Relaxed crystal structures

BaNb2O6 (C2221), relaxed in HSE06:
{"group": "C222_1", "cell": {"a": 7.851, "b": 12.256, "c": 10.328}, "sites": [["Ba", "4b", 0, 0.0759, 0.25], ["Ba", "4b", 0, 0.6331, 0.25], ["Nb", "8c", 0.2262, 0.3618, 0.0719], ["Nb", "8c", 0.2297, 0.1432, 0.9229], ["O", "4a", 0.2024, 0, 0], ["O", "4a", 0.8046, 0, 0], ["O", "8c", -0.001, 0.3786, 0.4621], ["O", "8c", -0.0032, 0.1576, 0.612], ["O", "8c", 0.2226, 0.2011, 0.3918], ["O", "8c", 0.2179, 0.4169, 0.2499], ["O", "8c", 0.2211, 0.2036, 0.1071]]}
